Relaxed structures from a DFT study of B on O's site in HfZrO4 (P-1)

They can include metastable forms and reference structures, such as a clean host or a free molecule. Learned potentials proposed many of the starting structures, and made any amorphous part.

A periodic cell (BHf24O95Zr24, charge -1), relaxed in r2SCAN:
144
Lattice="4.2063 -10.4216 -5.2528 -4.2767 -10.3946 5.2606 -6.9153 -0.0147 -10.4522" pbc="T T T"
Zr -3.472 -10.634 -14.172
O -2.515 -9.062 -12.931
O -4.299 -6.101 -12.252
O -4.311 -11.291 -12.233
Zr -0.919 -10.275 -12.018
Hf -3.108 -7.61 -11.557
Hf -3.179 -12.84 -11.524
O -4.915 -13.868 -11.268
O -4.851 -8.67 -11.26
O -6.74 -16.904 -10.557
O -6.712 -11.703 -10.561
O -1.589 -11.722 -10.56
O -6.695 -6.503 -10.564
O -6.739 -1.375 -10.576
O -2.058 -9.141 -10.338
O -3.91 -12.175 -9.626
O -3.89 -6.94 -9.641
Hf -5.596 -18.656 -9.45
Hf -5.637 -13.237 -9.365
Hf -0.479 -8.051 -9.403
Hf -5.603 -8.031 -9.372
Hf -5.681 -2.872 -9.333
Zr -2.744 -15.882 -8.954
Zr -7.83 -15.893 -8.922
Zr -7.849 -10.635 -8.933
Zr -2.703 -10.645 -8.943
Zr -7.84 -5.452 -8.913
Zr -2.69 -5.437 -8.936
O -4.482 -14.79 -8.69
O 0.686 -9.56 -8.706
O -4.443 -9.548 -8.652
O -4.395 -4.277 -8.64
O -1.133 -11.785 -7.958
O -1.103 -6.586 -7.973
O -6.268 -16.991 -7.926
O -6.246 -11.778 -7.937
O -6.236 -6.588 -7.947
O -6.287 -1.507 -7.846
O -1.636 -14.276 -7.734
O -6.764 -14.247 -7.706
O -6.753 -9.073 -7.71
O -1.609 -9.069 -7.735
O -6.747 -3.916 -7.71
O -3.432 -16.469 -7.013
O -8.54 -11.297 -6.999
O -3.437 -11.292 -7.012
O 1.685 -11.295 -7.048
O -3.409 -6.082 -7.023
O -8.483 -5.987 -6.946
Zr -0.028 -10.192 -6.76
Zr -5.186 -15.419 -6.748
Zr -5.152 -10.184 -6.741
Zr -5.142 -4.983 -6.729
Hf -2.287 -18.006 -6.311
Hf -7.383 -12.81 -6.331
Hf -2.266 -12.814 -6.313
O -9.252 -8.42 -6.269
Hf -7.396 -7.599 -6.317
Hf -2.219 -7.594 -6.326
O -4.03 -19.063 -6.107
O 1.139 -8.654 -6.074
O -4.011 -13.866 -6.04
O -3.931 -8.669 -6.044
O -3.95 -3.455 -6.029
O -9.083 -13.861 -5.934
O -5.834 -16.875 -5.31
O -0.708 -16.902 -5.342
O -5.921 -11.692 -5.286
O -0.7 -11.693 -5.346
O -5.796 -6.471 -5.33
O -0.668 -6.478 -5.347
O -6.338 -14.306 -5.082
O -1.184 -14.338 -5.115
O -6.214 -9.092 -5.129
O -1.155 -9.135 -5.114
O -6.273 -3.94 -5.093
O -1.127 -3.924 -5.107
O 2.115 -6.925 -4.455
O -3.035 -17.369 -4.426
O 2.123 -12.158 -4.421
O -3.026 -12.146 -4.418
O -8.073 -7.086 -4.354
O -2.975 -6.934 -4.424
O -2.969 -1.755 -4.408
O -8.478 -11.777 -4.304
Hf -4.734 -13.234 -4.114
Hf 0.421 -13.222 -4.142
B -9.07 -10.356 -4.108
Hf -4.678 -7.99 -4.147
Hf 0.44 -8.039 -4.148
Hf -4.695 -2.82 -4.124
Zr -1.829 -15.842 -3.707
Zr -1.812 -10.634 -3.707
Zr -6.846 -10.507 -3.671
Zr -1.779 -5.422 -3.696
O 1.549 -14.771 -3.448
O -3.572 -14.744 -3.433
O -3.552 -9.535 -3.421
O 1.618 -9.527 -3.443
O -3.525 -4.338 -3.419
O -0.246 -16.973 -2.731
O -5.302 -11.803 -2.677
O -0.235 -11.769 -2.732
O -5.346 -6.562 -2.715
O -0.204 -6.564 -2.726
O -0.771 -19.468 -2.518
O -5.874 -14.266 -2.465
O -0.741 -14.262 -2.491
O -0.718 -9.053 -2.502
O -5.847 -9.034 -2.488
O -0.694 -3.861 -2.487
O -2.56 -16.477 -1.802
O -2.523 -11.277 -1.773
O -2.518 -6.086 -1.777
O -7.598 -11.215 -1.746
Zr -4.275 -15.386 -1.493
Zr 0.836 -15.411 -1.503
Zr -4.247 -10.192 -1.487
Zr 0.9 -10.186 -1.541
Zr -4.259 -4.986 -1.5
Zr 0.903 -4.983 -1.519
Hf -1.375 -18.009 -1.094
Hf -1.359 -12.804 -1.075
Hf -1.342 -7.6 -1.077
Hf -1.361 -2.379 -1.087
Hf -6.49 -12.78 -1.048
O -3.088 -13.868 -0.786
O -3.067 -8.666 -0.789
O -3.075 -3.467 -0.792
O -4.916 -11.677 -0.069
O -0.432 -19.497 0.07
O -0.288 -14.342 0.13
O -5.398 -9.125 0.122
O -0.254 -9.131 0.115
O -0.259 -3.959 0.119
O -2.104 -12.164 0.829
O -2.091 -6.978 0.853
Hf -3.829 -13.217 1.131
Hf -3.818 -8.046 1.134
Zr -6.036 -10.619 1.561
O -2.649 -14.717 1.848
O -2.675 -9.588 1.785
O -4.478 -11.766 2.542
Zr -3.324 -10.175 3.828

A periodic cell (BHf24O95Zr24, charge +1), relaxed in r2SCAN:
144
Lattice="4.2063 -10.4216 -5.2528 -4.2767 -10.3946 5.2606 -6.9153 -0.0147 -10.4522" pbc="T T T"
Zr -3.544 -10.627 -14.27
O -2.381 -9.083 -12.974
O -4.173 -11.318 -12.319
O -4.314 -6.129 -12.27
Zr -0.866 -10.227 -11.885
Hf -3.104 -7.618 -11.567
Hf -3.239 -12.875 -11.453
O -4.808 -8.722 -11.262
O -4.922 -13.898 -11.231
O -6.734 -16.942 -10.562
O -6.693 -11.716 -10.576
O -1.623 -11.738 -10.611
O -6.695 -6.527 -10.578
O -2.037 -9.143 -10.326
O -3.891 -6.943 -9.666
O -3.941 -12.182 -9.606
Hf -5.675 -18.568 -9.429
Hf -5.602 -8.025 -9.375
Hf -0.48 -8.021 -9.371
Hf -5.658 -2.9 -9.433
Hf -5.679 -13.253 -9.341
Zr -7.862 -15.889 -8.933
Zr -2.758 -15.888 -8.938
Zr -7.859 -10.626 -8.939
Zr -2.728 -10.64 -8.926
Zr -7.864 -5.459 -8.927
Zr -2.697 -5.438 -8.948
O -4.494 -14.796 -8.684
O 0.664 -9.56 -8.712
O -4.402 -4.273 -8.654
O -4.447 -9.544 -8.646
O -5.896 -1.12 -8.218
O -6.292 -17.001 -7.957
O -1.153 -11.787 -7.981
O -1.123 -6.575 -7.969
O -6.245 -6.53 -7.965
O -6.27 -11.768 -7.934
O -1.644 -14.286 -7.74
O -6.78 -14.246 -7.712
O -1.63 -9.064 -7.727
O -6.746 -9.039 -7.711
O -6.717 -3.71 -7.734
O 1.668 -11.299 -7.07
O -3.438 -16.475 -6.998
O -8.584 -11.315 -7.038
O -3.448 -11.286 -7.007
O -3.434 -6.078 -7.029
O -8.513 -6.028 -6.953
Zr -0.052 -10.199 -6.768
Zr -5.192 -15.418 -6.749
Zr -5.168 -10.184 -6.737
Zr -5.149 -4.971 -6.743
Hf -2.265 -17.995 -6.302
Hf -7.386 -12.788 -6.348
Hf -2.274 -12.817 -6.323
Hf -7.384 -7.598 -6.295
Hf -2.252 -7.596 -6.32
O -4 -19.051 -6.07
O 1.117 -8.663 -6.083
O -9.137 -8.6 -6.086
O -9.078 -13.886 -5.962
O -4.016 -13.873 -6.047
O -3.981 -8.664 -6.033
O -3.953 -3.471 -6.022
O -0.707 -11.698 -5.354
O -0.691 -6.486 -5.351
O -5.839 -16.889 -5.325
O -0.704 -16.899 -5.339
O -5.901 -11.711 -5.292
O -5.823 -6.482 -5.33
O -6.344 -14.318 -5.095
O -1.192 -14.337 -5.122
O -6.293 -9.139 -5.091
O -1.175 -9.137 -5.11
O -6.288 -3.956 -5.097
O -1.133 -3.928 -5.115
O 2.107 -12.154 -4.46
O -8.398 -11.754 -4.452
O 2.099 -6.927 -4.473
O -3.028 -17.365 -4.412
O -3.028 -12.155 -4.423
O -3.004 -6.944 -4.424
O -2.991 -1.755 -4.413
O -8.1 -7.104 -4.313
Hf 0.407 -13.227 -4.15
Hf 0.416 -8.036 -4.162
Hf -4.731 -13.246 -4.138
Hf -4.706 -8.005 -4.14
Hf -4.704 -2.838 -4.123
B -9.306 -10.655 -3.903
Zr -1.838 -15.83 -3.714
Zr -1.821 -10.641 -3.714
Zr -1.797 -5.434 -3.707
Zr -6.813 -10.591 -3.619
O -3.583 -14.75 -3.438
O 1.561 -14.748 -3.424
O -3.562 -9.536 -3.418
O 1.621 -9.524 -3.446
O -3.531 -4.338 -3.421
O -0.253 -16.973 -2.731
O -5.337 -11.786 -2.699
O -0.22 -11.769 -2.738
O -5.357 -6.573 -2.71
O -0.213 -6.573 -2.737
O -0.77 -19.473 -2.523
O -5.878 -14.257 -2.475
O -0.746 -14.263 -2.5
O -5.861 -9.051 -2.479
O -0.689 -9.074 -2.498
O -0.704 -3.871 -2.507
O -2.571 -16.467 -1.804
O -2.527 -11.286 -1.789
O -2.524 -6.1 -1.79
O -7.605 -11.248 -1.733
Zr -4.287 -15.387 -1.497
Zr 0.81 -15.423 -1.513
Zr -4.238 -10.189 -1.483
Zr 0.919 -10.204 -1.548
Zr -4.265 -4.995 -1.506
Zr 0.883 -5.011 -1.544
Hf -1.415 -18.009 -1.118
Hf -1.363 -12.804 -1.086
Hf -1.339 -7.611 -1.091
Hf -1.397 -2.399 -1.137
Hf -6.49 -12.809 -1.033
O -3.096 -13.865 -0.796
O -3.055 -8.682 -0.776
O -3.083 -3.489 -0.79
O 0.142 -1.389 -0.199
O -4.929 -11.681 -0.09
O -0.465 -19.472 0.049
O -0.305 -14.359 0.12
O -5.389 -9.123 0.124
O -0.235 -9.139 0.104
O -0.253 -3.985 0.102
O -2.11 -12.144 0.805
O -2.097 -6.956 0.832
Hf -3.83 -13.217 1.113
Hf -3.83 -8.035 1.124
Zr -6.061 -10.618 1.538
O -2.657 -14.717 1.84
O -2.661 -9.537 1.82
O -4.5 -11.762 2.498
Zr -3.378 -10.203 3.795

A periodic cell (BHf24O95Zr24, charge +3), relaxed in r2SCAN:
144
Lattice="4.2063 -10.4216 -5.2528 -4.2767 -10.3946 5.2606 -6.9153 -0.0147 -10.4522" pbc="T T T"
Zr -3.636 -10.676 -14.186
O -2.406 -9.102 -13.041
O -4.307 -11.303 -12.249
O -4.305 -6.101 -12.231
Zr -0.937 -10.296 -12.01
Hf -3.172 -12.832 -11.527
Hf -3.114 -7.601 -11.54
O -4.887 -13.881 -11.254
O -4.805 -8.707 -11.266
O -6.704 -11.725 -10.558
O -1.595 -11.713 -10.578
O -6.694 -1.303 -10.561
O -6.708 -16.938 -10.506
O -6.689 -6.508 -10.538
O -1.896 -9.135 -10.386
O -3.85 -6.973 -9.65
O -3.885 -12.204 -9.607
Hf -5.787 -18.409 -9.354
Hf -5.625 -13.252 -9.357
Hf -5.586 -8.035 -9.378
Hf -5.62 -2.844 -9.367
Hf -0.533 -7.958 -9.281
Zr -7.892 -15.831 -8.888
Zr -7.839 -10.656 -8.931
Zr -2.691 -10.648 -8.94
Zr -7.819 -5.448 -8.885
Zr -2.723 -5.408 -8.921
Zr -2.685 -15.796 -8.83
O 0.65 -9.547 -8.771
O -4.495 -14.891 -8.715
O -4.417 -9.555 -8.667
O -4.447 -4.338 -8.637
O -6.258 -11.775 -7.953
O -1.118 -11.78 -7.96
O -6.198 -1.347 -7.951
O -6.3 -16.975 -7.905
O -6.231 -6.59 -7.923
O -1.135 -6.557 -7.924
O -6.742 -14.26 -7.708
O -1.627 -14.268 -7.73
O -6.735 -9.068 -7.745
O -1.622 -9.043 -7.723
O -6.741 -3.854 -7.691
O 1.69 -11.28 -7.055
O -8.563 -11.291 -7.002
O -3.392 -11.266 -7.01
O -3.444 -6.08 -7
O -3.313 -16.291 -6.858
O -8.526 -6.131 -6.862
Zr -5.14 -10.23 -6.761
Zr -0.043 -10.206 -6.762
O -4.037 -18.887 -6.667
Zr -5.168 -15.396 -6.698
Zr -5.172 -4.995 -6.712
Hf -7.407 -12.819 -6.312
Hf -2.255 -12.799 -6.294
Hf -7.34 -7.717 -6.335
Hf -2.263 -7.588 -6.287
Hf -2.192 -17.882 -6.242
O 1.133 -8.669 -6.068
O -9.121 -13.886 -5.985
O -4.013 -13.818 -6.045
O -3.989 -8.655 -6.028
O -3.96 -3.468 -6.028
O -9.061 -8.705 -5.852
O -5.81 -16.889 -5.294
O -0.669 -16.853 -5.265
O -5.815 -11.744 -5.348
O -0.696 -11.674 -5.327
O -5.967 -6.519 -5.257
O -0.688 -6.479 -5.323
O -6.282 -9.208 -5.166
O -6.318 -14.343 -5.083
O -1.177 -14.322 -5.098
O -1.187 -9.129 -5.099
O -6.26 -3.946 -5.068
O -1.144 -3.919 -5.104
O -3.047 -17.413 -4.417
O 2.11 -12.168 -4.424
O -8.202 -12.108 -4.41
O -3.018 -12.137 -4.392
O 2.142 -6.963 -4.433
O -3.03 -6.934 -4.404
O -2.985 -1.734 -4.43
Hf -4.74 -7.997 -4.172
Hf -4.721 -13.239 -4.129
Hf 0.392 -13.236 -4.122
Hf 0.403 -8.02 -4.139
Hf -4.687 -2.819 -4.124
Zr -1.832 -15.819 -3.664
Zr -6.897 -10.746 -3.745
Zr -1.831 -10.616 -3.697
O -7.988 -7.425 -3.735
Zr -1.796 -5.424 -3.686
O -3.578 -14.761 -3.426
O 1.57 -14.767 -3.402
O -3.695 -9.537 -3.364
O 1.579 -9.538 -3.437
O -3.522 -4.32 -3.4
B -7.781 -8.596 -2.828
O -0.252 -16.979 -2.676
O -0.264 -11.765 -2.724
O -5.362 -11.746 -2.699
O -0.212 -6.569 -2.714
O -6.256 -8.908 -2.639
O -5.283 -6.57 -2.641
O -0.767 -19.463 -2.514
O -0.743 -14.272 -2.484
O -5.873 -14.242 -2.465
O -0.738 -9.055 -2.491
O -0.708 -3.845 -2.486
O -2.577 -16.49 -1.778
O -7.677 -11.268 -1.798
O -2.5 -6.067 -1.751
O -2.531 -11.258 -1.74
Zr -4.294 -15.369 -1.47
Zr 0.859 -15.409 -1.496
Zr -4.217 -10.223 -1.459
Zr 0.863 -10.192 -1.516
Zr -4.209 -4.957 -1.473
Zr 0.866 -4.992 -1.5
Hf -1.421 -18.012 -1.081
Hf -1.359 -12.816 -1.062
Hf -1.344 -7.596 -1.058
Hf -1.342 -2.381 -1.085
Hf -6.511 -12.802 -1.04
O -3.096 -13.861 -0.783
O -3.071 -8.666 -0.758
O -3.059 -3.439 -0.772
O -4.938 -11.676 -0.073
O -0.333 -19.556 0.102
O -0.287 -14.355 0.126
O -5.422 -9.099 0.069
O -0.236 -9.14 0.11
O -0.262 -3.942 0.138
O -2.124 -12.145 0.828
O -2.088 -6.953 0.871
Hf -3.849 -13.209 1.13
Hf -3.81 -8.007 1.138
Zr -6.078 -10.602 1.545
O -2.683 -14.725 1.838
O -2.634 -9.502 1.862
O -4.477 -11.74 2.536
Zr -3.38 -10.193 3.737

A periodic cell (BHf24O95Zr24, charge -2, atomic moments summing to 0.7 μB), relaxed in r2SCAN:
144
Lattice="4.2063 -10.4216 -5.2528 -4.2767 -10.3946 5.2606 -6.9153 -0.0147 -10.4522" pbc="T T T"
Zr -3.448 -10.595 -14.171
O -2.616 -9.011 -12.909
O -4.323 -6.088 -12.252
O -4.291 -11.282 -12.248
Zr -0.907 -10.218 -12.055
Hf -3.153 -12.826 -11.551
Hf -3.147 -7.596 -11.537
O -4.906 -13.853 -11.279
O -4.885 -8.664 -11.255
O -6.79 -16.848 -10.576
O -6.717 -11.696 -10.57
O -1.587 -11.719 -10.578
O -6.704 -6.506 -10.558
O -6.674 -1.346 -10.547
O -2.055 -9.141 -10.341
O -3.913 -17.427 -9.626
O -3.902 -12.172 -9.642
O -3.886 -6.982 -9.621
Hf -5.724 -18.43 -9.421
Hf -5.631 -13.228 -9.365
Hf -0.475 -8.051 -9.407
Hf -5.62 -8.044 -9.359
Hf -5.557 -2.853 -9.358
Zr -2.732 -15.866 -8.953
Zr -2.701 -10.645 -8.958
Zr -7.877 -15.837 -8.923
Zr -7.848 -10.644 -8.919
Zr -2.684 -5.456 -8.941
Zr -7.82 -5.429 -8.916
O -4.466 -14.767 -8.684
O -4.45 -9.56 -8.666
O 0.692 -9.562 -8.705
O -4.466 -4.444 -8.687
O -6.244 -11.778 -7.956
O -1.119 -11.783 -7.974
O -1.1 -6.594 -7.973
O -6.293 -16.953 -7.94
O -6.252 -6.597 -7.936
O -6.23 -1.473 -7.891
O -6.76 -14.265 -7.715
O -1.628 -14.27 -7.739
O -6.762 -9.07 -7.713
O -1.61 -9.072 -7.735
O -6.723 -3.891 -7.712
O -3.427 -16.479 -7.019
O -3.417 -11.285 -7.023
O 1.696 -11.29 -7.043
O -3.397 -6.088 -7.003
O -8.49 -5.968 -6.96
O -8.506 -11.28 -6.947
Zr -0.027 -10.194 -6.767
Zr -5.175 -15.412 -6.747
Zr -5.162 -10.199 -6.743
Zr -5.145 -5.004 -6.737
Hf -2.273 -18.017 -6.326
Hf -7.38 -12.838 -6.278
Hf -2.263 -12.808 -6.321
Hf -7.409 -7.594 -6.306
Hf -2.232 -7.609 -6.315
O -9.274 -8.37 -6.236
O -4.018 -19.05 -6.086
O 1.121 -8.638 -6.089
O -3.96 -3.447 -6.07
O -9.132 -13.868 -6.034
O -3.979 -13.874 -6.05
O -3.95 -8.681 -6.036
O -0.705 -16.899 -5.351
O -0.69 -11.689 -5.354
O -0.683 -6.479 -5.351
O -5.837 -16.903 -5.32
O -5.803 -11.698 -5.344
O -5.806 -6.483 -5.327
O -6.273 -14.382 -5.114
O -1.164 -14.333 -5.122
O -6.272 -9.11 -5.136
O -1.156 -9.14 -5.112
O -6.269 -3.939 -5.1
O -1.138 -3.925 -5.12
O 2.106 -6.92 -4.456
O -3.028 -17.364 -4.426
O -3.007 -12.158 -4.416
O 2.142 -12.135 -4.432
O -2.992 -6.959 -4.411
O -2.963 -1.759 -4.416
O -7.993 -12.413 -4.307
Hf 0.435 -13.203 -4.16
Hf -4.742 -13.223 -4.126
Hf -4.72 -8.03 -4.14
Hf 0.435 -8.037 -4.149
Hf -4.693 -2.81 -4.146
B -9.11 -10.031 -3.942
Zr -1.833 -15.833 -3.721
Zr -6.985 -10.616 -3.737
Zr -1.816 -10.637 -3.706
Zr -1.799 -5.433 -3.711
O 1.558 -14.75 -3.461
O 1.605 -9.53 -3.45
O -3.572 -14.736 -3.435
O -3.546 -9.539 -3.423
O -3.537 -4.345 -3.441
O -0.252 -16.962 -2.743
O -5.286 -11.832 -2.658
O -0.231 -11.765 -2.738
O -5.343 -6.566 -2.718
O -0.222 -6.571 -2.732
O -0.766 -19.461 -2.517
O -5.892 -14.283 -2.482
O -0.74 -14.247 -2.501
O -5.855 -9.051 -2.503
O -0.72 -9.056 -2.496
O -0.719 -3.855 -2.497
O -2.569 -16.463 -1.81
O -2.527 -11.271 -1.775
O -2.52 -6.081 -1.777
O -7.604 -11.207 -1.741
Zr -4.288 -15.381 -1.503
Zr 0.84 -15.378 -1.526
Zr -4.284 -10.198 -1.511
Zr 0.897 -10.188 -1.546
Zr -4.252 -4.978 -1.504
Zr 0.861 -4.988 -1.522
Hf -1.399 -18 -1.117
Hf -6.494 -12.776 -1.07
Hf -1.369 -12.794 -1.078
Hf -1.357 -7.608 -1.071
Hf -1.325 -2.365 -1.07
O -3.097 -13.86 -0.792
O -3.075 -8.676 -0.781
O -3.054 -3.453 -0.805
O -4.919 -11.674 -0.06
O -0.468 -19.456 0.069
O -0.292 -14.312 0.124
O -5.398 -9.125 0.123
O -0.273 -9.137 0.121
O -0.242 -3.942 0.118
O -2.113 -12.163 0.839
O -2.095 -6.962 0.854
Hf -3.852 -13.205 1.127
Hf -3.813 -8.048 1.138
Zr -6.026 -10.618 1.572
O -2.693 -14.729 1.817
O -2.658 -9.574 1.825
O -4.463 -11.761 2.562
Zr -3.268 -10.145 3.893

A periodic cell (BHf24O95Zr24, atomic moments summing to 0.6 μB), relaxed in r2SCAN:
144
Lattice="4.2063 -10.4216 -5.2528 -4.2767 -10.3946 5.2606 -6.9153 -0.0147 -10.4522" pbc="T T T"
Zr -3.525 -10.637 -14.194
O -2.444 -9.077 -12.974
O -4.316 -11.285 -12.254
O -4.306 -6.099 -12.261
Zr -0.907 -10.274 -11.981
Hf -3.116 -7.615 -11.569
Hf -3.183 -12.827 -11.542
O -4.914 -13.869 -11.278
O -4.846 -8.678 -11.271
O -6.743 -16.919 -10.563
O -6.722 -11.703 -10.568
O -1.593 -11.715 -10.57
O -6.703 -6.503 -10.57
O -6.766 -1.372 -10.586
O -2.064 -9.143 -10.35
O -3.899 -6.936 -9.661
O -3.919 -12.169 -9.644
Hf -5.66 -18.56 -9.453
Hf -5.643 -13.233 -9.378
Hf -5.609 -8.027 -9.378
Hf -0.493 -8.043 -9.401
Hf -5.698 -2.871 -9.348
Zr -2.752 -15.872 -8.953
Zr -7.858 -15.878 -8.933
Zr -7.866 -10.629 -8.934
Zr -2.719 -10.645 -8.943
Zr -7.851 -5.456 -8.919
Zr -2.705 -5.435 -8.946
O -4.494 -14.787 -8.694
O 0.669 -9.556 -8.709
O -4.452 -9.544 -8.655
O -4.397 -4.248 -8.639
O -6.293 -16.999 -7.959
O -1.149 -11.785 -7.963
O -6.241 -6.576 -7.954
O -1.121 -6.58 -7.982
O -6.262 -11.774 -7.942
O -6.271 -1.464 -7.885
O -1.648 -14.279 -7.739
O -6.776 -14.244 -7.718
O -6.757 -9.064 -7.713
O -1.628 -9.065 -7.741
O -6.758 -3.897 -7.722
O 1.67 -11.292 -7.053
O -3.447 -16.476 -7.017
O -8.564 -11.296 -7.007
O -3.456 -11.295 -7.019
O -3.429 -6.083 -7.036
O -8.511 -6.016 -6.962
Zr -5.194 -15.414 -6.756
Zr -0.049 -10.193 -6.766
Zr -5.165 -10.182 -6.748
Zr -5.154 -4.977 -6.735
Hf -7.393 -12.811 -6.352
Hf -2.29 -18.002 -6.31
Hf -2.277 -12.813 -6.321
Hf -7.391 -7.595 -6.316
Hf -2.241 -7.593 -6.332
O -9.203 -8.497 -6.186
O -4.026 -19.076 -6.099
O 1.118 -8.653 -6.08
O -4.02 -13.874 -6.045
O -3.961 -8.665 -6.044
O -3.955 -3.465 -6.022
O -9.091 -13.854 -5.934
O -0.688 -6.478 -5.354
O -5.846 -16.881 -5.331
O -0.718 -16.901 -5.345
O -5.929 -11.706 -5.289
O -0.714 -11.693 -5.35
O -5.816 -6.472 -5.332
O -6.347 -14.312 -5.094
O -1.199 -14.338 -5.121
O -6.256 -9.113 -5.112
O -1.174 -9.135 -5.119
O -6.285 -3.934 -5.102
O -1.137 -3.923 -5.109
O 2.099 -6.918 -4.465
O -3.047 -17.368 -4.43
O 2.101 -12.154 -4.428
O -3.04 -12.148 -4.425
O -8.486 -11.712 -4.354
O -8.1 -7.069 -4.353
O -2.995 -6.935 -4.43
O -2.984 -1.752 -4.409
Hf 0.417 -8.032 -4.157
Hf -4.736 -13.248 -4.126
Hf 0.399 -13.224 -4.145
B -9.075 -10.376 -4.098
Hf -4.693 -7.99 -4.148
Hf -4.708 -2.825 -4.124
Zr -1.84 -15.841 -3.715
Zr -1.829 -10.634 -3.716
Zr -1.794 -5.424 -3.701
Zr -6.792 -10.551 -3.638
O 1.543 -14.764 -3.448
O -3.582 -14.749 -3.436
O -3.572 -9.539 -3.424
O 1.606 -9.518 -3.447
O -3.536 -4.336 -3.419
O -0.26 -16.973 -2.734
O -5.316 -11.804 -2.679
O -0.246 -11.765 -2.737
O -5.362 -6.567 -2.717
O -0.213 -6.56 -2.731
O -0.777 -19.469 -2.515
O -5.883 -14.264 -2.471
O -0.753 -14.26 -2.499
O -0.726 -9.053 -2.508
O -5.854 -9.044 -2.478
O -0.705 -3.86 -2.492
O -2.575 -16.474 -1.808
O -2.533 -11.28 -1.78
O -7.617 -11.248 -1.757
O -2.53 -6.089 -1.785
Zr -4.289 -15.387 -1.497
Zr 0.826 -15.404 -1.517
Zr -4.242 -10.189 -1.476
Zr 0.882 -10.187 -1.542
Zr -4.27 -4.988 -1.504
Zr 0.893 -4.983 -1.523
Hf -1.406 -18.01 -1.106
Hf -1.372 -12.804 -1.08
Hf -1.349 -7.596 -1.084
Hf -1.382 -2.383 -1.1
Hf -6.497 -12.797 -1.037
O -3.099 -13.87 -0.787
O -3.069 -8.671 -0.785
O -3.087 -3.47 -0.793
O -4.928 -11.676 -0.072
O -0.458 -19.487 0.068
O -0.294 -14.344 0.118
O -5.401 -9.123 0.127
O -0.257 -9.128 0.11
O -0.264 -3.955 0.117
O -2.12 -12.153 0.821
O -2.102 -6.969 0.839
Hf -3.841 -13.211 1.125
Hf -3.83 -8.037 1.129
Zr -6.056 -10.616 1.555
O -2.659 -14.705 1.85
O -2.681 -9.566 1.802
O -4.494 -11.761 2.534
Zr -3.367 -10.184 3.817
